Relaxed structures: I-42d CuAlTe2(001) on P4/nmm SrTiN2(001)

2 cells of CuAlTe2(001) on 5 of SrTiN2(001), with [110] along [120]; the film is strained by +1.9% and +1.9% in the plane and −2.4% along its normal. The learned potential PET-MAD placed the film on the substrate, for up to three pairs of terminations. DFT then relaxed up to 6 Å on each side of the interface, with the rest of the substrate held and the rest of the film rigid, and the same atoms of each slab alone.

The interface (14 Al, 14 Cu, 60 N, 30 Sr, 28 Te and 30 Ti atoms), relaxed in r2SCAN+rVV10:
176
Lattice="3.877 7.7541 0 -7.7541 3.877 0 0 0 57.6" pbc="T T F"
Sr -3.87 1.942 6.522
Sr 0.007 1.942 6.522
Sr -3.87 5.819 6.522
Sr 0.007 5.819 6.522
Sr -3.87 9.696 6.522
N -5.812 3.877 6.679
N -1.935 3.877 6.679
N -5.812 7.754 6.679
N -1.935 7.754 6.679
N 1.942 7.754 6.679
Ti -5.814 3.88 8.494
Ti -1.937 3.88 8.494
Ti 1.94 3.88 8.494
Ti -1.937 7.757 8.494
Ti 1.941 7.757 8.494
N -0.002 0.002 9.154
N -1.942 1.941 9.156
N -3.879 3.879 9.154
N -0.002 3.879 9.154
N -5.819 5.818 9.156
N -1.942 5.818 9.156
N 1.935 5.818 9.156
N -3.879 7.756 9.154
N -0.002 7.756 9.154
N -1.942 9.695 9.156
Ti -3.877 1.94 9.812
Ti 0 1.94 9.812
Ti -3.877 5.817 9.812
Ti 0 5.817 9.812
Ti -3.877 9.694 9.812
N -3.877 1.939 11.64
N 0 1.938 11.64
N -3.877 5.816 11.64
N 0 5.816 11.64
N -3.877 9.693 11.64
Sr -5.816 3.877 11.747
Sr -1.939 3.877 11.747
Sr 1.939 3.877 11.747
Sr -1.939 7.754 11.747
Sr 1.938 7.754 11.747
Sr -3.877 1.939 14.237
Sr 0 1.938 14.237
Sr -3.877 5.816 14.237
Sr 0 5.816 14.237
Sr -3.877 9.693 14.237
N -5.816 3.877 14.343
N -1.939 3.877 14.343
N 1.939 3.877 14.343
N -1.939 7.754 14.343
N 1.938 7.754 14.343
Ti -5.816 3.877 16.171
Ti -1.939 3.877 16.171
Ti 1.939 3.877 16.171
Ti -1.939 7.754 16.171
Ti 1.938 7.754 16.171
N 0 0 16.838
N -1.939 1.938 16.838
N -3.877 3.877 16.838
N 0 3.877 16.838
N -5.816 5.816 16.838
N -1.939 5.816 16.838
N 1.939 5.816 16.838
N -3.877 7.754 16.838
N 0 7.754 16.838
N -1.939 9.693 16.838
Ti -3.877 1.939 17.504
Ti 0 1.938 17.504
Ti -3.877 5.816 17.504
Ti 0 5.816 17.504
Ti -3.877 9.693 17.504
N -3.877 1.939 19.332
N 0 1.938 19.332
N -3.877 5.816 19.332
N 0 5.816 19.332
N -3.877 9.693 19.332
Sr -5.816 3.877 19.439
Sr -1.939 3.877 19.439
Sr 1.939 3.877 19.439
Sr -1.939 7.754 19.439
Sr 1.938 7.754 19.439
Sr -3.877 1.939 21.929
Sr 0 1.938 21.929
Sr -3.877 5.816 21.929
Sr 0 5.816 21.929
Sr -3.877 9.693 21.929
N -5.816 3.877 22.035
N -1.939 3.877 22.035
N 1.939 3.877 22.035
N -1.939 7.754 22.035
N 1.938 7.754 22.035
Ti -5.82 3.875 23.86
Ti -1.943 3.872 23.859
Ti 1.936 3.877 23.86
Ti -1.942 7.75 23.86
Ti 1.937 7.755 23.859
N -1.945 1.937 24.541
N -3.886 3.89 24.538
N -0.004 3.875 24.498
N -5.803 5.816 24.505
N -1.964 5.808 24.528
N 1.95 5.816 24.525
N -3.881 7.744 24.529
N -0.005 7.749 24.504
N -1.956 9.688 24.494
N -3.876 11.62 24.533
Ti 0.013 1.936 25.184
Ti -3.887 5.815 25.199
Ti -0.008 5.811 25.178
Ti -3.88 9.68 25.191
Ti -0.025 9.69 25.184
N 0.017 1.96 26.986
N -3.914 5.843 27.048
N -0.011 5.809 26.975
N -3.846 9.659 27.021
N -0.036 9.662 26.985
Sr -1.882 3.803 27.144
Sr 1.869 7.809 27.135
Sr -5.857 3.857 27.261
Sr 1.872 3.908 27.285
Sr -1.882 7.737 27.283
Te -3.631 5.415 29.381
Te -4.324 10.131 29.537
Cu 3.245 7.91 31.573
Al -3.661 3.978 31.71
Cu -2.577 6.131 31.653
Al 2.204 5.727 31.774
Te -2.161 1.95 32.673
Te -6.095 3.922 32.812
Te -0.273 5.845 32.756
Te -4.084 7.782 32.929
Cu -1.336 3.909 34.211
Al -5.231 5.886 34.324
Al 0.607 7.865 34.253
Cu -3.245 9.806 34.293
Te 0.605 3.05 35.75
Te -3.233 4.91 35.752
Te 2.583 6.848 35.752
Te -1.334 8.865 35.75
Al -0.345 1.072 37.209
Cu -4.222 3.01 37.209
Cu 1.593 4.948 37.209
Al -2.284 6.887 37.209
Te -2.32 2.028 38.669
Te -6.12 4.004 38.672
Te -0.304 5.943 38.672
Te -4.258 7.843 38.669
Al -1.311 3.983 40.128
Cu -5.187 5.925 40.129
Cu 0.629 7.864 40.129
Al -3.25 9.799 40.128
Te 0.644 2.971 41.59
Te -3.272 4.988 41.589
Te 2.543 6.927 41.589
Te -1.294 8.787 41.59
Cu -0.345 1.071 43.047
Al -4.222 3.01 43.047
Al 1.594 4.949 43.047
Cu -2.284 6.887 43.047
Te -2.243 2.066 44.51
Te -6.197 3.966 44.507
Te -0.381 5.905 44.507
Te -4.181 7.881 44.51
Cu -1.321 3.994 46.012
Al -5.191 5.898 45.951
Al 0.624 7.836 45.951
Cu -3.26 9.809 46.012
Te 0.696 3.135 47.426
Te -1.242 8.95 47.426
Te -3.248 4.971 47.468
Te 2.568 6.909 47.468
Al -0.953 1.481 48.653
Cu -3.402 2.638 48.725
Al -2.892 7.296 48.653
Cu -5.341 8.454 48.725
Te -1.994 2.272 50.724
Te -3.933 8.087 50.724

The strained slab of I-42d CuAlTe2(001) alone (14 Al, 14 Cu and 28 Te atoms), relaxed in r2SCAN+rVV10:
56
Lattice="3.877 7.7541 0 -7.7541 3.877 0 0 0 34.56" pbc="T T F"
Te -3.187 4.706 6.678
Te 2.626 6.649 6.678
Al -4.026 3.647 8.717
Al 1.789 5.587 8.716
Cu -2.877 6.137 8.679
Cu 2.941 8.076 8.681
Te -6.356 3.997 9.919
Te -0.541 5.936 9.918
Te -2.37 2.017 9.979
Te -4.309 7.833 9.977
Cu -1.484 4.014 11.406
Al -5.404 5.935 11.448
Al 0.411 7.873 11.448
Cu -3.422 9.829 11.406
Te 0.418 3.08 12.899
Te -3.42 4.94 12.9
Te 2.396 6.878 12.9
Te -1.521 8.895 12.899
Al -0.532 1.102 14.357
Cu -4.41 3.04 14.357
Cu 1.406 4.978 14.357
Al -2.471 6.918 14.357
Te -2.507 2.058 15.817
Te -6.307 4.035 15.82
Te -0.491 5.973 15.82
Te -4.446 7.873 15.817
Al -1.499 4.013 17.276
Cu -5.374 5.955 17.277
Cu 0.442 7.894 17.277
Al -3.437 9.829 17.276
Te 0.457 3.001 18.739
Te -3.46 5.018 18.737
Te 2.356 6.957 18.737
Te -1.482 8.817 18.739
Cu -0.533 1.101 20.196
Al -4.409 3.041 20.196
Al 1.406 4.979 20.196
Cu -2.471 6.917 20.196
Te -2.43 2.096 21.658
Te -6.384 3.996 21.655
Te -0.569 5.935 21.655
Te -4.368 7.912 21.658
Al -5.378 5.928 23.099
Al 0.437 7.866 23.099
Cu -1.508 4.024 23.16
Cu -3.447 9.84 23.16
Te 0.509 3.165 24.574
Te -3.435 5.001 24.616
Te 2.381 6.939 24.616
Te -1.429 8.981 24.574
Al -1.141 1.511 25.801
Al -3.079 7.327 25.801
Cu -3.589 2.668 25.873
Cu 2.226 4.607 25.873
Te -2.181 2.302 27.872
Te -4.12 8.118 27.872
